Relaxed structures: P42/mnm TaO2(100) on P-3m1 BaMg2P2(0001)

7 cells of TaO2(100) on 6 of BaMg2P2(0001), with [012] along [1-100]; the film is strained by −0.2% and −0.3% in the plane and +0.4% along its normal. The learned potential PET-MAD placed the film on the substrate, for up to three pairs of terminations. DFT then relaxed up to 6 Å on each side of the interface, with the rest of the substrate held and the rest of the film rigid, and the same atoms of each slab alone.

The interface (18 Ba, 36 Mg, 70 O, 36 P and 35 Ta atoms), relaxed in r2SCAN+rVV10:
195
Lattice="0 7.5345 0 -13.0501 0 0 0 0 48" pbc="T T F"
Mg -10.881 1.257 6.568
Mg -6.531 1.257 6.568
Mg -2.181 1.257 6.568
Mg -8.706 5.025 6.568
Mg -4.356 5.025 6.568
Mg -0.006 5.025 6.568
P -8.704 2.511 7.12
P -4.354 2.511 7.12
P -0.004 2.511 7.12
P -10.879 6.279 7.12
P -6.529 6.279 7.12
P -2.179 6.279 7.12
Ba -13.049 0.003 9.301
Ba -8.699 0.003 9.301
Ba -4.349 0.003 9.301
Ba -10.874 3.77 9.301
Ba -6.524 3.77 9.301
Ba -2.174 3.77 9.301
P -10.875 1.256 11.386
P -6.525 1.256 11.386
P -2.175 1.256 11.386
P -8.7 5.023 11.386
P -4.35 5.023 11.386
P 0 5.023 11.386
Mg -8.7 2.511 12.145
Mg -4.35 2.511 12.145
Mg 0 2.511 12.145
Mg -10.875 6.279 12.145
Mg -6.525 6.279 12.145
Mg -2.175 6.279 12.145
Mg -10.875 1.256 14.002
Mg -6.525 1.256 14.002
Mg -2.175 1.256 14.002
Mg -8.7 5.023 14.002
Mg -4.35 5.023 14.002
Mg 0 5.023 14.002
P -8.7 2.511 14.761
P -4.35 2.511 14.761
P 0 2.511 14.761
P -10.875 6.279 14.761
P -6.525 6.279 14.761
P -2.175 6.279 14.761
Ba -8.7 0 16.863
Ba -4.35 0 16.863
Ba 0 0 16.863
Ba -10.875 3.767 16.863
Ba -6.525 3.767 16.863
Ba -2.175 3.767 16.863
P -10.875 1.256 18.965
P -6.525 1.256 18.965
P -2.175 1.256 18.965
P -8.7 5.023 18.965
P -4.35 5.023 18.965
P 0 5.023 18.965
Mg -8.7 2.511 19.723
Mg -4.35 2.511 19.723
Mg 0 2.511 19.723
Mg -10.875 6.279 19.723
Mg -6.525 6.279 19.723
Mg -2.175 6.279 19.723
Mg -10.875 1.256 21.581
Mg -6.525 1.256 21.581
Mg -2.175 1.256 21.581
Mg -8.7 5.023 21.581
Mg -4.35 5.023 21.581
Mg 0 5.023 21.581
P -8.7 2.511 22.34
P -4.35 2.511 22.34
P 0 2.511 22.34
P -10.875 6.279 22.34
P -6.525 6.279 22.34
P -2.175 6.279 22.34
Ba -6.559 3.747 24.4
Ba -2.146 3.826 24.391
Ba -4.372 7.504 24.445
Ba -12.959 0.016 24.452
Ba -10.86 3.801 24.504
Ba -8.725 7.488 24.462
P -6.569 1.197 26.264
P -4.368 4.863 26.287
P -0.053 5.195 26.54
P -10.954 1.354 26.654
P -8.646 4.998 26.672
Mg -8.656 2.438 27.152
Mg -6.403 6.306 27.203
Mg -10.732 6.353 27.441
Mg -5.007 2.691 27.587
Mg -2.381 5.722 27.595
Mg -12.404 3.122 27.791
P -3.154 0.8 28.202
O -8.367 1.771 29.012
O -5.628 6.278 29.042
O -0.641 2.524 29.326
O -5.899 3.246 29.325
O -10.297 6.835 29.375
O -11.955 4.611 29.548
O -2.868 5.435 29.485
Ta -2.324 1.611 30.249
Ta -5.896 4.946 30.326
Ta -3.811 6.775 30.283
Ta -9.447 0.831 30.358
Ta -7.526 2.758 30.51
Ta -0.233 3.794 30.666
Ta -11.634 6.272 30.75
O -11.217 0.653 31.237
O -9.464 2.631 31.244
O -7.66 4.687 31.229
O -0.45 5.662 31.208
O -3.941 1.424 31.307
O -2.067 3.439 31.347
O -5.621 6.691 31.512
O -1.053 0.835 31.566
O -4.765 4.139 31.74
O -8.472 7.354 31.678
O -6.616 1.81 31.862
O -10.529 5.31 31.884
O -12.172 3.04 31.956
O -2.921 6.275 32.002
Ta -12.398 1.1 32.816
Ta -4.793 2.353 32.836
Ta -8.656 5.536 32.828
Ta -1.057 6.723 32.825
Ta -10.332 3.462 32.908
Ta -3.067 4.408 32.855
Ta -6.735 7.507 32.859
O -10.528 1.615 33.816
O -1.226 4.819 33.799
O -5.014 0.493 33.864
O -3.087 2.615 33.891
O -8.629 3.733 33.884
O -6.873 5.814 33.905
O -12.403 6.952 33.993
O -7.749 1.013 34.284
O -0.314 2.116 34.267
O -5.902 3.181 34.265
O -11.473 4.265 34.318
O -4.016 5.292 34.337
O -9.628 6.432 34.321
O -2.16 7.5 34.316
Ta -9.518 0.672 35.332
Ta -2.061 1.748 35.332
Ta -7.653 2.825 35.332
Ta -0.196 3.901 35.332
Ta -5.789 4.978 35.332
Ta -11.382 6.054 35.332
Ta -3.925 7.13 35.332
O -11.283 0.317 36.379
O -3.826 1.393 36.379
O -9.419 2.469 36.379
O -1.962 3.546 36.379
O -7.555 4.622 36.379
O -0.097 5.698 36.379
O -5.69 6.775 36.379
O -1.059 0.882 36.835
O -6.652 1.958 36.835
O -12.245 3.034 36.835
O -4.788 4.111 36.835
O -10.38 5.187 36.835
O -2.923 6.263 36.835
O -8.516 7.34 36.835
Ta -6.705 0.12 37.805
Ta -12.298 1.197 37.805
Ta -4.841 2.273 37.805
Ta -10.434 3.349 37.805
Ta -2.977 4.426 37.805
Ta -8.57 5.502 37.805
Ta -1.112 6.578 37.805
O -4.888 0.427 38.833
O -10.481 1.504 38.833
O -3.024 2.58 38.833
O -8.617 3.657 38.833
O -1.16 4.733 38.833
O -6.753 5.809 38.833
O -12.345 6.886 38.833
O -7.575 0.875 39.494
O -0.118 1.951 39.494
O -5.711 3.027 39.494
O -11.304 4.104 39.494
O -3.847 5.18 39.494
O -9.44 6.256 39.494
O -1.982 7.333 39.494
Ta -9.477 0.637 40.191
Ta -2.02 1.714 40.191
Ta -7.613 2.79 40.191
Ta -0.155 3.866 40.191
Ta -5.748 4.943 40.191
Ta -11.341 6.019 40.191
Ta -3.884 7.096 40.191
O -3.283 0.923 41.432
O -8.876 2 41.432
O -1.419 3.076 41.432
O -7.012 4.152 41.432
O -12.605 5.229 41.432
O -5.148 6.305 41.432
O -10.741 7.381 41.432

The strained slab of P42/mnm TaO2(100) alone (70 O and 35 Ta atoms), relaxed in r2SCAN+rVV10:
105
Lattice="0 7.5345 0 -13.0501 0 0 0 0 25.6" pbc="T T F"
O -4.659 6.088 6.446
O -1.682 4.892 6.778
O -6.258 3.689 6.997
O -11.932 4.461 7.026
O -8.409 1.541 7.114
O -1.071 2.103 7.057
O -10.197 6.924 7.121
Ta -3.021 6.089 7.392
Ta -0.538 3.776 7.857
Ta -5.595 5.293 7.947
Ta -7.512 2.86 8.127
Ta -11.37 5.868 8.145
Ta -2.226 1.156 8.241
Ta -9.801 0.889 8.426
O -11.631 0.188 8.903
O -3.894 1.602 8.9
O -9.365 2.777 8.939
O -6.008 6.887 8.855
O -7.595 4.676 8.953
O -0.133 5.612 8.981
O -1.951 3.538 9.141
O -12.317 3.004 9.29
O -4.851 4.17 9.435
O -2.775 6.193 9.364
O -6.616 1.926 9.479
O -10.318 5.151 9.5
O -8.701 7.443 9.55
O -1.068 0.75 9.65
Ta -6.769 0.05 10.495
Ta -12.239 1.309 10.467
Ta -4.802 2.352 10.477
Ta -10.576 3.232 10.465
Ta -3.102 4.359 10.499
Ta -8.505 5.546 10.516
Ta -1.155 6.415 10.58
O -4.975 0.481 11.468
O -8.712 3.721 11.504
O -6.76 5.832 11.526
O -12.464 6.908 11.466
O -10.555 1.534 11.639
O -3.117 2.585 11.562
O -1.268 4.74 11.573
O -7.778 1.011 11.944
O -11.533 4.25 11.911
O -2.171 7.415 11.937
O -0.303 2.082 11.959
O -5.922 3.154 11.95
O -4.016 5.327 11.984
O -9.626 6.36 11.955
Ta -9.529 0.637 12.987
Ta -2.072 1.714 12.987
Ta -7.665 2.79 12.987
Ta -0.208 3.866 12.987
Ta -5.801 4.943 12.987
Ta -11.393 6.019 12.987
Ta -3.936 7.095 12.987
O -11.295 0.282 14.034
O -3.837 1.358 14.034
O -9.43 2.434 14.034
O -1.973 3.511 14.034
O -7.566 4.587 14.034
O -0.109 5.663 14.034
O -5.702 6.74 14.034
O -1.071 0.847 14.49
O -6.663 1.923 14.49
O -12.256 3 14.49
O -4.799 4.076 14.49
O -10.392 5.152 14.49
O -2.935 6.229 14.49
O -8.528 7.305 14.49
Ta -6.717 0.085 15.46
Ta -12.31 1.162 15.46
Ta -4.853 2.238 15.46
Ta -10.445 3.314 15.46
Ta -2.988 4.391 15.46
Ta -8.581 5.467 15.46
Ta -1.124 6.543 15.46
O -4.9 0.393 16.488
O -10.493 1.469 16.488
O -3.035 2.545 16.488
O -8.628 3.622 16.488
O -1.171 4.698 16.488
O -6.764 5.774 16.488
O -12.357 6.851 16.488
O -7.587 0.84 17.149
O -0.13 1.916 17.149
O -5.723 2.992 17.149
O -11.315 4.069 17.149
O -3.858 5.145 17.149
O -9.451 6.221 17.149
O -1.994 7.298 17.149
Ta -9.488 0.603 17.846
Ta -2.031 1.679 17.846
Ta -7.624 2.755 17.846
Ta -0.167 3.832 17.846
Ta -5.76 4.908 17.846
Ta -11.353 5.984 17.846
Ta -3.896 7.061 17.846
O -3.295 0.888 19.087
O -8.888 1.965 19.087
O -1.431 3.041 19.087
O -7.023 4.118 19.087
O -12.616 5.194 19.087
O -5.159 6.27 19.087
O -10.752 7.347 19.087
